Relaxed crystal structures

HgCdBe2Se4 (I-4), relaxed in r2SCAN+rVV10:
{"group": "I-4", "cell": {"a": 5.717, "c": 10.778}, "sites": [["Cd", "2a", 0, 0, 0], ["Hg", "2c", 0, 0.5, 0.25], ["Be", "2b", 0, 0, 0.5], ["Be", "2d", 0, 0.5, 0.75], ["Se", "8g", 0.3105, 0.2478, 0.124]]}

HgBe3Se4 (I-42m), relaxed in r2SCAN+rVV10:
{"group": "I-42m", "cell": {"a": 5.425, "c": 10.657}, "sites": [["Hg", "2a", 0, 0, 0], ["Be", "2b", 0, 0, 0.5], ["Be", "4d", 0, 0.5, 0.25], ["Se", "8i", 0.2801, 0.2801, 0.1374]]}

HgBe2Se3 (Cc), relaxed in r2SCAN+rVV10:
{"group": "Cc", "cell": {"a": 6.672, "b": 11.665, "c": 6.597, "beta": 108.01}, "sites": [["Hg", "4a", 0.375, 0.0863, 0.125], ["Be", "4a", 0.3864, 0.2588, 0.6437], ["Be", "4a", 0.3796, 0.4155, 0.1403], ["Se", "4a", 0.0347, 0.3914, 0.0435], ["Se", "4a", 0.9629, 0.0791, 0.9995], ["Se", "4a", 0.5289, 0.2737, 1.0057]]}

HgBe2Se3 (C2221), relaxed in r2SCAN+rVV10:
{"group": "C222_1", "cell": {"a": 5.553, "b": 16.159, "c": 5.478}, "sites": [["Hg", "4b", 0, 0.0882, 0.25], ["Be", "4b", 0, 0.4126, 0.25], ["Be", "4b", 0, 0.7483, 0.25], ["Se", "4a", 0.308, 0, 0], ["Se", "8c", 0.2759, 0.177, 0.5353]]}

HgCdBe3Se5 (C2221), relaxed in r2SCAN+rVV10:
{"group": "C222_1", "cell": {"a": 5.57, "b": 26.942, "c": 5.615}, "sites": [["Cd", "4b", 0, 0.05, 0.25], ["Hg", "4b", 0, 0.6529, 0.25], ["Be", "4b", 0, 0.2509, 0.25], ["Be", "4b", 0, 0.4479, 0.25], ["Be", "4b", 0, 0.8449, 0.25], ["Se", "4a", 0.3127, 0, 0], ["Se", "8c", 0.2428, 0.1023, 0.559], ["Se", "8c", 0.2171, 0.207, 0.9758]]}

CdZnBeSe3 (C2221), relaxed in r2SCAN+rVV10:
{"group": "C222_1", "cell": {"a": 5.736, "b": 16.44, "c": 5.637}, "sites": [["Cd", "4b", 0, 0.0847, 0.25], ["Be", "4b", 0, 0.4187, 0.25], ["Zn", "4b", 0, 0.7457, 0.25], ["Se", "4a", 0.301, 0, 0], ["Se", "8c", 0.2742, 0.166, 0.5372]]}

HgCdBe3Se5 (C2221), relaxed in r2SCAN:
{"group": "C222_1", "cell": {"a": 5.587, "b": 27.059, "c": 5.631}, "sites": [["Cd", "4b", 0, 0.0501, 0.25], ["Hg", "4b", 0, 0.6531, 0.25], ["Be", "4b", 0, 0.2508, 0.25], ["Be", "4b", 0, 0.448, 0.25], ["Be", "4b", 0, 0.845, 0.25], ["Se", "4a", 0.3122, 0, 0], ["Se", "8c", 0.2432, 0.1023, 0.5588], ["Se", "8c", 0.217, 0.2069, 0.9756]]}

HgCdBe3Se5 (Cc), relaxed in r2SCAN+rVV10:
{"group": "Cc", "cell": {"a": 6.632, "b": 19.796, "c": 6.693, "beta": 107.24}, "sites": [["Cd", "4a", 0.375, 0.0526, 0.125], ["Hg", "4a", 0.8848, 0.1505, 0.1328], ["Be", "4a", 0.8684, 0.0543, 0.6255], ["Be", "4a", 0.3759, 0.1556, 0.6273], ["Be", "4a", 0.372, 0.2551, 0.1204], ["Se", "4a", 0.9667, 0.0352, 0.9702], ["Se", "4a", 0.5183, 0.0632, 0.5318], ["Se", "4a", 0.4701, 0.1658, 0.9722], ["Se", "4a", 0.0183, 0.1493, 0.5433], ["Se", "4a", 0.0099, 0.2605, 0.979]]}

HgCdBe3Se5 (P21), relaxed in r2SCAN+rVV10:
{"group": "P2_1", "cell": {"a": 6.631, "b": 6.426, "c": 10.398, "beta": 108.71}, "sites": [["Hg", "2a", 0.9253, 0, 0.1952], ["Cd", "2a", 0.536, -0.0106, 0.3962], ["Be", "2a", 0.3345, -0.018, -0.0096], ["Be", "2a", 0.2739, 0.4889, 0.1894], ["Be", "2a", 0.8694, 0.4879, 0.3908], ["Se", "2a", 0.3631, 0.3362, 0.0209], ["Se", "2a", 0.9434, 0.4064, 0.1986], ["Se", "2a", 0.2802, 0.8353, 0.169], ["Se", "2a", 0.537, 0.3962, 0.3758], ["Se", "2a", 0.9129, 0.8304, 0.4264]]}
